Relaxed point defects in ZnBeSi2N4 (P21)

Each is one defect in a periodic cell, named by the atoms that it adds and removes. Nearby atoms may have rearranged, and its site needn't be the most stable one. Unless it was free, the lattice is the bulk crystal's, which may come from another functional.

One N vacancy (Be16N63Si32Zn16, charge +3), loosely relaxed in r2SCAN:
127
Lattice="6.0141 9.6824 -0.0026 -6.0141 9.6824 0.0026 5.974 0 10.2421" pbc="T T T"
Zn -2.233 4.842 0.444
Si 0.711 4.84 0.43
Zn -2.25 9.386 0.438
Si -5.316 9.683 0.438
Si 0.693 9.653 0.434
Zn 3.784 9.669 0.447
Zn -2.234 14.495 0.439
N 0.569 1.745 0.489
N 0.601 6.575 0.47
N 3.914 6.807 0.512
N -2.106 6.867 0.51
N 0.46 11.411 0.507
N 3.897 11.676 0.515
Si 0.735 14.552 0.45
N 0.593 16.273 0.479
Be 0.684 2.413 2.091
N 0.781 4.217 2.065
Be 0.73 7.228 2.099
N 0.768 9.064 2.071
N 6.803 9.062 2.062
Be 0.739 12.109 2.115
N 0.779 13.909 2.073
Be 0.732 16.919 2.105
Si -2.218 7.227 2.203
Si 3.79 7.249 2.184
Si 3.776 12.098 2.186
N 3.723 4.152 2.36
N -2.279 8.996 2.368
N 3.716 8.992 2.351
N 3.716 13.842 2.352
Si -2.253 12.169 2.581
N 2.278 1.714 2.707
N 2.251 11.421 2.743
N 2.27 6.577 2.757
N 2.273 16.262 2.763
Si 2.166 4.856 2.941
Si -3.811 9.632 2.938
Si 2.203 9.67 2.934
Si 2.213 14.52 2.948
Be -0.769 4.816 3.032
Be -0.741 9.616 3.044
Be 5.243 9.653 3.028
N 5.206 11.488 3.042
Be -0.707 14.529 3.046
N -0.799 6.638 3.06
N 5.212 6.639 3.054
N -0.789 11.476 3.09
N 2.088 4.408 4.6
N 5.399 9.003 4.637
N 2.084 9.264 4.603
N 8.104 9.277 4.604
N 5.402 13.846 4.638
N 2.085 14.101 4.612
Zn 2.192 2.422 4.746
Si -0.733 7.261 4.706
Zn 2.211 7.262 4.679
Si 5.279 7.263 4.698
N -0.61 9.002 4.651
Zn 2.21 12.099 4.665
Si 5.268 12.111 4.68
N -0.605 13.845 4.654
Zn 2.21 16.939 4.686
Si -0.703 12.116 4.768
Si 0.695 4.848 5.537
Si 6.707 9.673 5.537
N 3.897 1.995 5.64
Zn 3.771 4.848 5.568
N 0.581 6.58 5.599
N 6.593 6.588 5.598
N 3.892 6.839 5.63
Zn -2.239 9.663 5.579
Si 0.706 9.67 5.551
Zn 3.766 9.672 5.557
N 0.597 11.416 5.618
N 6.582 11.421 5.578
N 3.89 11.68 5.616
Si 0.709 14.536 5.555
Zn 3.771 14.532 5.552
N 3.893 16.529 5.636
Be 6.809 12.1 7.129
N 6.787 4.219 7.193
Be 0.718 7.234 7.215
Be 6.732 7.23 7.212
N 0.771 9.061 7.195
N 6.774 9.064 7.184
Be 0.704 12.087 7.21
N 6.782 13.898 7.178
Si 3.773 2.417 7.315
Si 3.769 7.243 7.299
Si 3.753 12.114 7.264
Si 3.766 16.939 7.306
N 3.7 4.155 7.482
N 3.707 8.989 7.48
N 9.711 9 7.489
N 3.71 13.842 7.479
N 2.251 6.575 7.888
N 8.268 6.576 7.895
N 2.275 11.412 7.884
N 8.257 11.423 7.882
Si 2.196 9.661 8.041
Si 2.189 4.835 8.052
Be 5.239 4.815 8.143
Be 5.246 9.606 8.115
Si 8.193 9.667 8.054
N 5.17 11.452 8.127
Si 2.193 14.522 8.051
Be 5.227 14.545 8.094
N 5.19 1.803 8.18
N 5.191 6.633 8.166
Be -0.779 9.649 8.152
N 5.189 16.325 8.174
Si 5.569 12.199 9.561
N 8.09 4.38 9.737
N 5.378 8.993 9.748
N 2.061 9.31 9.736
N 8.059 9.291 9.738
Zn 1.991 12.118 9.668
N 8.057 14.087 9.728
Si 5.226 2.428 9.817
N 5.378 4.165 9.767
Zn 2.168 7.245 9.782
Si 5.268 7.233 9.799
Zn 8.21 7.267 9.802
Zn 8.238 12.094 9.794
N 5.382 13.85 9.756
Si 5.252 16.942 9.815
N 5.379 18.68 9.769

One N vacancy (Be16N63Si32Zn16, charge -3), loosely relaxed in r2SCAN:
127
Lattice="6.0141 9.6824 -0.0026 -6.0141 9.6824 0.0026 5.974 0 10.2421" pbc="T T T"
N 0.65 1.759 0.42
Zn -2.245 4.819 0.441
Si 0.708 4.852 0.421
Si -5.267 9.696 0.402
Si 0.663 9.71 0.414
Zn 3.777 9.679 0.435
Zn -2.159 9.896 0.43
Si 0.67 14.494 0.415
N 0.573 6.586 0.499
N -2.104 6.816 0.513
N 3.899 6.842 0.514
N 0.52 11.423 0.496
N 3.915 11.686 0.498
Zn -2.253 14.415 0.47
N 0.591 16.261 0.479
Be 0.844 2.411 2.026
N 6.82 9.079 2.046
Si -2.027 12.115 2.027
N 0.802 4.224 2.063
Be 0.735 7.248 2.095
N 0.786 9.051 2.063
Be 0.682 12.055 2.083
N 0.78 13.903 2.074
Be 0.747 16.919 2.082
Si -2.222 7.244 2.18
Si 3.783 7.247 2.179
Si 3.796 12.082 2.174
N -2.273 8.951 2.386
N 3.723 8.995 2.359
N 3.72 13.828 2.361
N 3.743 4.22 2.454
N 2.363 1.75 2.659
N 2.262 6.592 2.775
N 2.288 11.409 2.761
N 2.273 16.243 2.756
Si -3.757 9.694 2.889
Si 2.2 9.672 2.928
Si 2.195 14.501 2.929
Be -0.749 4.806 3.028
Si 2.224 4.839 2.953
Be -0.753 9.673 3.015
Be 5.271 9.662 3.015
N 5.215 11.479 3.047
Be -0.773 14.508 3.043
N -0.805 6.622 3.062
N 5.214 6.663 3.056
N -0.732 11.46 3.136
Zn 2.234 2.41 4.59
N 2.066 4.423 4.624
N 5.407 9.009 4.64
N 2.082 9.265 4.609
N 8.107 9.286 4.572
N 5.398 13.844 4.641
N 2.078 14.103 4.607
Si -0.738 7.257 4.696
Zn 2.202 7.26 4.685
Si 5.28 7.272 4.694
N -0.608 8.991 4.657
Si -0.729 12.103 4.719
Zn 2.211 12.09 4.682
Si 5.281 12.099 4.692
N -0.613 13.849 4.673
Zn 2.213 16.958 4.654
Si 6.729 9.698 5.525
N 3.885 2.006 5.64
Si 0.687 4.829 5.563
Zn 3.758 4.826 5.568
N 0.567 6.573 5.605
N 6.595 6.588 5.585
N 3.896 6.837 5.629
Zn -2.245 9.684 5.559
Si 0.698 9.683 5.554
Zn 3.774 9.703 5.571
N 0.574 11.42 5.621
N 6.613 11.431 5.565
N 3.897 11.699 5.632
Si 0.699 14.527 5.55
Zn 3.763 14.503 5.576
N 3.888 16.525 5.63
N 6.776 4.226 7.182
Be 0.703 7.227 7.227
Be 6.743 7.248 7.202
N 0.756 9.042 7.188
N 6.81 9.05 7.151
Be 0.74 12.058 7.218
N 6.77 13.897 7.193
Si 3.751 2.403 7.314
Si 3.764 7.241 7.306
Be 6.665 12.045 7.265
Si 3.768 16.938 7.305
Si 3.793 12.069 7.365
N 3.689 4.147 7.488
N 3.69 8.974 7.462
N 9.717 9 7.477
N 3.684 13.838 7.473
N 2.224 11.381 7.806
N 2.249 6.56 7.881
N 8.264 6.59 7.863
N 8.261 11.411 7.889
Si 2.167 4.817 8.068
Be 5.233 4.807 8.148
Si 2.187 9.667 8.054
Si 8.193 9.674 8.06
N 5.217 11.441 8.129
Si 2.18 14.523 8.06
N 5.18 1.797 8.173
N 5.178 6.614 8.169
Be -0.777 9.649 8.153
Be 5.217 9.7 8.162
Be 5.209 14.446 8.201
N 5.18 16.333 8.177
N 8.025 4.506 9.705
N 5.412 8.945 9.713
N 2.074 9.23 9.718
N 8.065 9.269 9.731
N 8.064 14.099 9.734
Si 5.274 2.42 9.811
N 5.367 4.16 9.771
Zn 2.19 7.256 9.808
Si 5.252 7.256 9.813
Zn 8.182 7.252 9.802
Zn 2.438 12.095 9.81
Zn 8.094 12.085 9.819
N 5.358 13.85 9.767
Si 5.248 16.935 9.828
N 5.383 18.687 9.77
Si 4.791 12.024 10.146

One N vacancy (Be16N63Si32Zn16, charge +1), loosely relaxed in r2SCAN:
127
Lattice="6.0141 9.6824 -0.0026 -6.0141 9.6824 0.0026 5.974 0 10.2421" pbc="T T T"
Zn -2.232 4.832 0.44
Si 0.717 4.832 0.422
Si -5.297 9.689 0.431
Si 0.706 9.671 0.433
Zn 3.79 9.675 0.442
Zn -2.233 14.544 0.44
Si 0.718 14.522 0.431
N 0.62 1.75 0.47
N 0.595 6.577 0.466
N -2.106 6.839 0.511
N 3.914 6.847 0.508
Zn -2.225 9.764 0.45
N 0.536 11.415 0.492
N 3.921 11.681 0.505
N 0.593 16.26 0.472
Be 0.716 2.4 2.091
N 0.78 4.218 2.064
Be 0.736 7.226 2.092
N 0.782 9.056 2.069
N 6.798 9.061 2.061
Be 0.738 12.084 2.102
N 0.785 13.903 2.068
Be 0.736 16.913 2.094
Si -2.226 7.255 2.177
Si 3.79 7.251 2.184
Si -2.236 12.088 2.236
Si 3.788 12.093 2.177
N 3.719 4.137 2.333
N -2.291 9.017 2.338
N 3.72 8.994 2.356
N 3.719 13.837 2.354
N 2.263 1.727 2.747
N 2.267 11.416 2.747
N 2.276 6.568 2.756
N 2.274 16.265 2.76
Si 2.192 4.828 2.931
Si -3.816 9.658 2.939
Si 2.205 9.67 2.934
Si 2.21 14.518 2.938
Be -0.766 4.816 3.026
Be -0.749 9.64 3.03
Be 5.251 9.653 3.026
N -0.803 11.473 3.045
N 5.207 11.483 3.05
Be -0.739 14.496 3.026
N -0.811 6.648 3.055
N 5.207 6.636 3.053
N 2.085 4.414 4.601
N -0.615 9.004 4.647
N 5.399 9 4.641
N 2.081 9.261 4.604
N 8.098 9.266 4.604
N -0.614 13.842 4.641
N 5.399 13.844 4.64
N 2.082 14.103 4.607
Zn 2.205 2.416 4.688
Si -0.738 7.263 4.699
Zn 2.207 7.255 4.674
Si 5.277 7.259 4.696
Si -0.737 12.106 4.706
Zn 2.204 12.098 4.668
Si 5.274 12.105 4.691
Zn 2.208 16.937 4.68
Si 0.697 4.842 5.541
Si 0.699 9.68 5.547
Si 6.708 9.677 5.543
Si 0.698 14.523 5.547
N 3.89 1.997 5.631
Zn 3.766 4.837 5.565
N 0.574 6.58 5.596
N 6.589 6.58 5.597
N 3.89 6.839 5.633
Zn -2.247 9.672 5.574
Zn 3.764 9.673 5.561
N 0.576 11.422 5.598
N 6.586 11.421 5.594
N 3.888 11.68 5.627
Zn 3.766 14.521 5.56
N 3.891 16.524 5.637
N 6.781 4.217 7.187
Be 0.72 7.23 7.216
Be 6.729 7.227 7.217
N 0.771 9.064 7.192
N 6.777 9.061 7.187
Be 0.709 12.08 7.225
Be 6.763 12.088 7.195
N 6.78 13.9 7.182
Si 3.771 2.412 7.306
Si 3.766 7.249 7.304
Si 3.757 12.096 7.291
Si 3.764 16.929 7.31
N 3.699 4.156 7.481
N 3.7 8.994 7.479
N 9.711 8.993 7.486
N 3.704 13.835 7.477
N 2.251 6.577 7.891
N 8.266 6.563 7.893
N 2.263 11.422 7.91
N 8.267 11.418 7.881
Si 2.184 4.832 8.058
Be 5.235 4.816 8.146
Be 5.233 9.637 8.138
Be -0.777 9.656 8.149
Si 2.191 9.673 8.057
Si 8.196 9.672 8.057
Si 2.187 14.499 8.063
Be 5.229 14.494 8.134
N 5.192 1.8 8.172
N 5.187 6.647 8.176
N 5.17 11.465 8.166
N 5.187 16.319 8.177
N 8.091 4.37 9.741
N 2.083 9.289 9.745
N 8.065 9.276 9.734
N 8.062 14.091 9.725
Si 5.268 2.424 9.81
N 5.381 4.163 9.761
Zn 2.189 7.263 9.804
Si 5.248 7.26 9.817
Zn 8.2 7.264 9.797
N 5.357 9.017 9.777
Si 5.265 12.102 9.777
Zn 8.196 12.09 9.797
N 5.359 13.826 9.779
Si 5.261 16.946 9.813
N 5.391 18.687 9.764
Zn 2.291 12.052 9.855

One N vacancy (Be16N63Si32Zn16, charge -1), loosely relaxed in r2SCAN:
127
Lattice="6.0141 9.6824 -0.0026 -6.0141 9.6824 0.0026 5.974 0 10.2421" pbc="T T T"
Zn -2.218 4.833 0.443
Si 0.728 4.839 0.415
Si -5.256 9.716 0.433
Si 0.637 9.724 0.427
Zn 3.785 9.679 0.434
N 0.401 11.462 0.446
Zn -2.203 14.5 0.44
Si 0.726 14.531 0.408
N 0.679 1.773 0.458
N 0.581 6.591 0.47
N -2.11 6.836 0.533
N 3.919 6.848 0.5
N 3.927 11.686 0.491
N 0.612 16.277 0.471
Zn -2.217 9.985 0.576
Be 0.753 2.383 2.094
N 0.781 4.215 2.058
Be 0.728 7.222 2.086
N 0.76 9.063 2.062
N 6.792 9.054 2.066
Be 0.656 12.073 2.077
N 0.77 13.898 2.052
Be 0.738 16.91 2.088
Si -2.237 7.248 2.203
Si 3.787 7.24 2.175
Si -2.256 11.889 2.214
Si 3.779 12.085 2.163
N 3.719 4.042 2.313
N -2.315 8.96 2.442
N 3.706 8.985 2.35
N 3.711 13.827 2.355
N 2.284 6.541 2.745
N 2.247 11.41 2.713
N 2.26 16.24 2.765
N 2.19 1.704 2.882
Si 2.223 4.78 2.911
Si 2.186 9.669 2.917
Si 2.192 14.5 2.927
Be -0.752 4.807 3.022
Si -3.836 9.641 2.987
Be 5.247 9.647 3.017
N 5.19 11.471 3.036
Be -0.767 14.434 3.009
N -0.807 6.63 3.064
N 5.196 6.619 3.051
Be -0.765 9.637 3.066
N -0.777 11.444 3.13
N 2.096 4.418 4.596
N 5.391 8.989 4.64
N 8.082 9.224 4.649
N 2.073 9.259 4.594
Zn 2.19 12.088 4.645
N 5.411 13.839 4.633
N 2.071 14.096 4.6
Zn 2.211 2.419 4.725
Zn 2.208 7.247 4.657
Si 5.269 7.248 4.692
Si -0.736 7.255 4.705
N -0.611 8.99 4.681
Si -0.734 12.092 4.732
Si 5.277 12.096 4.673
N -0.618 13.832 4.652
Zn 2.205 16.916 4.681
Si 0.71 4.84 5.533
Si 0.693 14.517 5.549
Zn 3.767 14.512 5.546
Zn 3.768 4.83 5.57
N 0.582 6.579 5.596
N 6.579 6.573 5.6
N 3.886 6.835 5.636
Zn -2.254 9.671 5.581
Si 0.704 9.679 5.563
Zn 3.757 9.682 5.554
Si 6.695 9.671 5.554
N 0.582 11.418 5.619
N 6.581 11.407 5.573
N 3.877 11.689 5.586
N 3.893 16.519 5.642
N 3.897 1.992 5.668
N 6.785 4.223 7.187
Be 0.725 7.238 7.221
Be 6.728 7.231 7.223
N 0.78 9.054 7.205
N 6.773 9.052 7.197
Be 0.743 12.066 7.229
Be 6.732 12.061 7.183
N 6.8 13.911 7.168
Si 3.778 2.408 7.335
Si 3.766 7.256 7.307
Si 3.78 12.089 7.274
Si 3.765 16.938 7.313
N 3.71 4.157 7.487
N 3.704 8.997 7.465
N 9.707 8.997 7.504
N 3.707 13.845 7.452
N 2.259 11.406 7.83
N 2.257 6.581 7.9
N 8.267 6.577 7.891
N 8.27 11.42 7.891
N 5.282 11.472 8.009
Si 2.192 4.833 8.061
Si 2.205 9.688 8.066
Be 5.237 9.667 8.128
Si 8.186 9.681 8.068
Si 2.195 14.508 8.06
Be 5.241 14.531 8.125
N 5.208 1.8 8.185
Be 5.242 4.819 8.156
N 5.181 6.655 8.189
Be -0.765 9.66 8.163
N 5.196 16.348 8.17
Si 5.083 12.17 9.626
N 8.086 4.422 9.728
N 8.029 9.302 9.748
N 5.405 13.911 9.717
N 8.089 14.097 9.73
Si 5.308 2.424 9.822
N 5.389 4.167 9.764
Zn 2.208 7.31 9.815
Si 5.228 7.291 9.835
Zn 8.19 7.278 9.807
N 5.301 9.042 9.785
N 2.128 9.313 9.76
Zn 2.595 12.104 9.811
Zn 8.129 12.086 9.82
Si 5.273 16.957 9.818
N 5.411 18.702 9.777

One N vacancy (Be16N63Si32Zn16, charge +2, atomic moments summing to 0.5 μB), loosely relaxed in r2SCAN:
127
Lattice="6.0141 9.6824 -0.0026 -6.0141 9.6824 0.0026 5.974 0 10.2421" pbc="T T T"
Zn -2.232 4.836 0.442
Si 0.712 4.836 0.426
Zn -2.236 9.569 0.447
Si -5.309 9.686 0.436
Si 0.703 9.658 0.434
Zn 3.788 9.673 0.445
Zn -2.234 14.522 0.442
Si 0.728 14.536 0.443
N 0.596 1.747 0.48
N 0.599 6.576 0.468
N 3.916 6.829 0.511
N -2.105 6.852 0.51
N 0.511 11.411 0.499
N 3.91 11.679 0.51
N 0.595 16.266 0.475
Be 0.7 2.405 2.093
N 0.78 4.217 2.064
Be 0.734 7.225 2.096
N 0.777 9.058 2.07
N 6.801 9.061 2.062
Be 0.742 12.093 2.112
N 0.783 13.905 2.072
Be 0.734 16.914 2.1
Si -2.222 7.24 2.188
Si 3.79 7.25 2.185
Si 3.783 12.096 2.181
N 3.722 4.15 2.349
N -2.285 9.006 2.356
N 3.719 8.993 2.354
Si -2.235 12.124 2.371
N 3.718 13.84 2.353
N 2.27 1.722 2.733
N 2.262 11.416 2.746
N 2.274 6.571 2.757
N 2.274 16.264 2.762
Si 2.18 4.84 2.937
Si -3.815 9.646 2.941
Si 2.205 9.669 2.936
Si 2.212 14.519 2.943
Be -0.767 4.815 3.028
Be -0.743 9.628 3.038
Be 5.248 9.653 3.028
N 5.207 11.485 3.046
Be -0.722 14.512 3.038
N -0.805 6.643 3.056
N 5.21 6.638 3.053
N -0.792 11.472 3.065
N 2.084 4.411 4.601
N -0.613 9.002 4.649
N 5.399 9.002 4.64
N 2.081 9.262 4.606
N 8.099 9.272 4.606
N -0.61 13.845 4.647
N 5.399 13.845 4.639
N 2.082 14.103 4.609
Zn 2.2 2.42 4.711
Si -0.735 7.261 4.701
Zn 2.209 7.258 4.677
Si 5.278 7.262 4.697
Si -0.726 12.112 4.731
Zn 2.204 12.099 4.667
Si 5.272 12.108 4.686
Zn 2.209 16.938 4.683
Si 0.694 4.845 5.539
Si 0.701 9.677 5.549
Si 6.706 9.677 5.542
N 3.892 1.997 5.634
Zn 3.767 4.841 5.565
N 0.577 6.58 5.597
N 6.59 6.584 5.597
N 3.891 6.839 5.631
Zn -2.243 9.669 5.576
Zn 3.765 9.672 5.559
N 0.583 11.42 5.605
N 6.584 11.422 5.588
N 3.888 11.68 5.621
Si 0.702 14.529 5.551
Zn 3.768 14.526 5.555
N 3.893 16.527 5.636
N 6.782 4.219 7.19
Be 0.719 7.231 7.215
Be 6.73 7.227 7.214
N 0.77 9.063 7.194
N 6.776 9.062 7.187
Be 0.703 12.084 7.22
Be 6.788 12.097 7.166
N 6.781 13.9 7.181
Si 3.772 2.413 7.309
Si 3.767 7.246 7.3
Si 3.752 12.106 7.275
Si 3.765 16.934 7.308
N 3.698 4.155 7.481
N 3.701 8.992 7.481
N 9.71 8.996 7.486
N 3.706 13.839 7.478
N 2.251 6.577 7.891
N 8.267 6.57 7.894
N 2.265 11.42 7.897
N 8.262 11.422 7.883
Si 2.191 9.67 8.047
Si 2.186 4.834 8.057
Be 5.236 4.815 8.144
Be 5.239 9.622 8.125
Be -0.779 9.653 8.149
Si 8.195 9.672 8.055
N 5.166 11.457 8.148
Si 2.188 14.511 8.055
Be 5.23 14.518 8.111
N 5.191 1.802 8.176
N 5.188 6.641 8.171
N 5.188 16.321 8.175
N 8.09 4.382 9.738
N 2.071 9.302 9.74
N 8.064 9.281 9.736
Si 5.389 12.147 9.686
N 8.061 14.09 9.728
Si 5.25 2.427 9.813
N 5.379 4.164 9.763
Si 5.259 7.245 9.808
Zn 2.181 7.256 9.795
Zn 8.207 7.263 9.8
N 5.369 9.005 9.762
Zn 2.148 12.089 9.768
Zn 8.215 12.094 9.795
N 5.373 13.843 9.766
Si 5.259 16.943 9.813
N 5.385 18.683 9.766

One N vacancy (Be16N63Si32Zn16, charge -2, atomic moments summing to 0.5 μB), loosely relaxed in r2SCAN:
127
Lattice="6.0141 9.6824 -0.0026 -6.0141 9.6824 0.0026 5.974 0 10.2421" pbc="T T T"
N 0.641 1.753 0.426
Zn -2.25 4.816 0.437
Si 0.717 4.836 0.422
Si -5.281 9.69 0.401
Si 0.672 9.692 0.419
Zn 3.774 9.682 0.437
Zn -2.213 9.867 0.361
Si 0.665 14.49 0.426
N 0.584 6.575 0.482
N -2.106 6.816 0.505
N 3.898 6.852 0.517
N 0.499 11.404 0.511
N 3.908 11.689 0.495
Zn -2.251 14.495 0.486
N 0.583 16.253 0.478
Be 0.831 2.412 2.035
N 6.823 9.083 2.043
N 0.803 4.226 2.068
Be 0.737 7.242 2.092
N 0.79 9.048 2.064
Be 0.696 12.055 2.102
Si -2.015 12.173 2.083
N 0.78 13.906 2.082
Be 0.748 16.923 2.083
Si -2.22 7.258 2.167
Si 3.786 7.255 2.186
Si 3.796 12.086 2.173
N -2.265 8.99 2.329
N 3.741 4.24 2.445
N 3.725 9 2.359
N 3.721 13.832 2.358
N 2.377 1.765 2.656
N 2.263 6.597 2.776
N 2.286 11.412 2.758
N 2.278 16.259 2.755
Si -3.754 9.708 2.881
Si 2.204 9.673 2.929
Si 2.202 14.512 2.931
Be -0.756 4.811 3.027
Si 2.213 4.849 2.96
Be -0.747 9.669 3.02
Be 5.273 9.664 3.015
N 5.22 11.481 3.04
N -0.81 6.636 3.056
N 5.217 6.666 3.059
N -0.733 11.463 3.138
Be -0.76 14.525 3.053
Zn 2.236 2.411 4.603
N 2.069 4.423 4.627
N -0.612 8.993 4.648
N 5.412 9.009 4.637
N 2.082 9.265 4.607
N 8.115 9.291 4.561
N 5.397 13.845 4.639
N 2.082 14.107 4.607
Si -0.74 7.257 4.696
Zn 2.201 7.261 4.69
Si 5.285 7.273 4.698
Si -0.726 12.106 4.73
Zn 2.212 12.093 4.679
Si 5.286 12.1 4.686
N -0.61 13.851 4.675
Zn 2.214 16.961 4.657
Si 0.695 9.682 5.548
Si 6.733 9.696 5.521
N 3.887 2.005 5.643
Si 0.685 4.83 5.562
Zn 3.76 4.829 5.572
N 0.565 6.574 5.602
N 6.599 6.588 5.59
N 3.898 6.838 5.63
Zn -2.244 9.682 5.563
Zn 3.777 9.691 5.565
N 0.579 11.42 5.622
N 6.614 11.431 5.566
N 3.902 11.689 5.62
Si 0.705 14.527 5.555
Zn 3.765 14.505 5.576
N 3.887 16.523 5.633
N 6.78 4.222 7.19
Be 0.703 7.223 7.223
Be 6.745 7.242 7.205
N 0.753 9.042 7.181
N 6.808 9.05 7.152
Be 0.739 12.059 7.22
N 6.763 13.897 7.195
Si 3.751 2.404 7.316
Si 3.765 7.241 7.306
Be 6.669 12.047 7.26
Si 3.796 12.063 7.334
Si 3.765 16.93 7.309
N 3.688 4.147 7.492
N 3.691 8.977 7.464
N 9.713 8.994 7.478
N 3.691 13.826 7.475
N 2.234 11.384 7.817
N 2.249 6.557 7.879
N 8.266 6.57 7.881
N 8.259 11.41 7.89
Si 2.18 9.662 8.042
Si 2.164 4.814 8.068
Be -0.781 9.648 8.149
Si 8.192 9.672 8.057
N 5.211 11.455 8.144
Si 2.188 14.5 8.071
N 5.181 1.795 8.171
Be 5.233 4.807 8.15
N 5.182 6.621 8.169
Be 5.219 9.701 8.156
Be 5.207 14.438 8.194
N 5.179 16.323 8.181
N 8.058 4.427 9.728
N 5.386 8.963 9.736
N 2.053 9.22 9.705
N 8.06 9.267 9.73
N 8.045 14.09 9.735
Si 5.27 2.419 9.808
N 5.372 4.159 9.77
Zn 2.182 7.242 9.802
Si 5.25 7.252 9.811
Zn 8.186 7.259 9.8
Zn 2.415 12.03 9.811
Zn 8.088 12.075 9.816
N 5.327 13.831 9.788
Si 5.248 16.939 9.824
N 5.374 18.686 9.769
Si 4.862 12.047 10.127

One N vacancy (Be16N63Si32Zn16, charge -4, atomic moments summing to 0.6 μB), loosely relaxed in r2SCAN:
127
Lattice="6.0141 9.6824 -0.0026 -6.0141 9.6824 0.0026 5.974 0 10.2421" pbc="T T T"
Zn -2.229 4.827 0.449
Si 0.715 4.848 0.421
Si -5.271 9.694 0.413
Si 0.673 9.712 0.409
Zn 3.775 9.678 0.435
Zn -2.198 9.979 0.444
Si 0.697 14.513 0.407
N 0.613 1.741 0.455
N 0.57 6.587 0.497
N -2.105 6.824 0.522
N 3.905 6.829 0.511
N 0.573 11.423 0.473
N 3.91 11.687 0.503
Zn -2.229 14.364 0.466
N 0.6 16.272 0.481
Si -2.122 12.066 1.885
Be 0.844 2.396 2.053
N 0.795 4.225 2.067
Be 0.731 7.247 2.092
N 0.784 9.05 2.058
N 6.81 9.064 2.056
Be 0.639 12.055 2.068
N 0.781 13.905 2.061
Be 0.746 16.924 2.084
Si 3.78 7.241 2.173
Si -2.231 7.252 2.192
Si 3.783 12.078 2.18
N 3.735 4.218 2.446
N -2.292 8.943 2.43
N 3.714 8.991 2.358
N 3.719 13.825 2.363
N 2.283 1.744 2.785
N 2.257 6.594 2.772
N 2.274 11.411 2.764
N 2.267 16.236 2.758
Si 2.228 4.833 2.945
Si -3.78 9.699 2.925
Si 2.192 9.674 2.927
Si 2.191 14.497 2.925
Be -0.745 4.803 3.027
Be -0.778 9.686 3.012
Be 5.262 9.66 3.018
Be -0.79 14.489 3.03
N -0.806 6.62 3.061
N 5.209 6.66 3.057
N -0.765 11.455 3.1
N 5.189 11.472 3.061
Zn 2.226 2.422 4.631
N 2.07 4.436 4.625
N 5.395 9.006 4.648
N 2.081 9.264 4.609
N 8.093 9.251 4.601
N 5.401 13.842 4.641
N 2.075 14.102 4.603
Si -0.74 7.259 4.693
Zn 2.203 7.26 4.681
Si 5.275 7.269 4.693
N -0.61 8.99 4.658
Si -0.741 12.092 4.682
Zn 2.211 12.086 4.687
Si 5.274 12.095 4.702
N -0.615 13.842 4.663
Zn 2.209 16.941 4.659
Si 6.719 9.69 5.536
Si 0.693 14.517 5.545
N 3.892 2.004 5.642
Si 0.691 4.835 5.556
Zn 3.762 4.825 5.562
N 0.567 6.579 5.602
N 6.585 6.579 5.587
N 3.893 6.837 5.633
Zn -2.252 9.684 5.552
Si 0.694 9.687 5.551
Zn 3.766 9.721 5.58
N 0.566 11.422 5.609
N 6.605 11.422 5.569
N 3.891 11.712 5.649
Zn 3.763 14.492 5.575
N 3.891 16.515 5.627
N 6.779 4.224 7.179
Be 0.705 7.235 7.223
Be 6.747 7.246 7.201
N 0.755 9.045 7.185
N 6.809 9.041 7.16
Be 6.677 12.035 7.238
Be 0.747 12.057 7.216
N 6.786 13.903 7.181
Si 3.764 2.4 7.311
Si 3.765 7.248 7.308
Si 3.77 16.937 7.298
Si 3.804 12.07 7.407
N 3.7 4.146 7.483
N 3.69 8.979 7.466
N 9.72 8.997 7.473
N 3.695 13.846 7.473
N 2.224 11.378 7.802
N 2.251 6.563 7.877
N 8.268 6.587 7.854
N 8.274 11.405 7.88
Si 2.178 4.82 8.063
Si 2.183 9.676 8.06
Si 8.197 9.667 8.059
N 5.28 11.439 8.074
Si 2.186 14.517 8.061
N 5.185 1.795 8.179
Be 5.239 4.807 8.154
N 5.176 6.62 8.177
Be -0.773 9.647 8.155
Be 5.227 9.71 8.161
Be 5.23 14.474 8.174
N 5.187 16.345 8.168
N 8.031 4.517 9.703
N 5.396 8.966 9.726
N 2.06 9.222 9.714
N 8.068 9.249 9.724
N 5.41 13.899 9.721
N 8.091 14.109 9.731
Si 5.278 2.412 9.823
N 5.371 4.156 9.772
Zn 8.188 7.233 9.799
Zn 2.196 7.263 9.808
Si 5.248 7.272 9.822
Zn 8.127 12.092 9.804
Si 5.251 16.934 9.827
N 5.378 18.683 9.771
Zn 2.51 12.089 9.914
Si 4.892 12.087 10.08
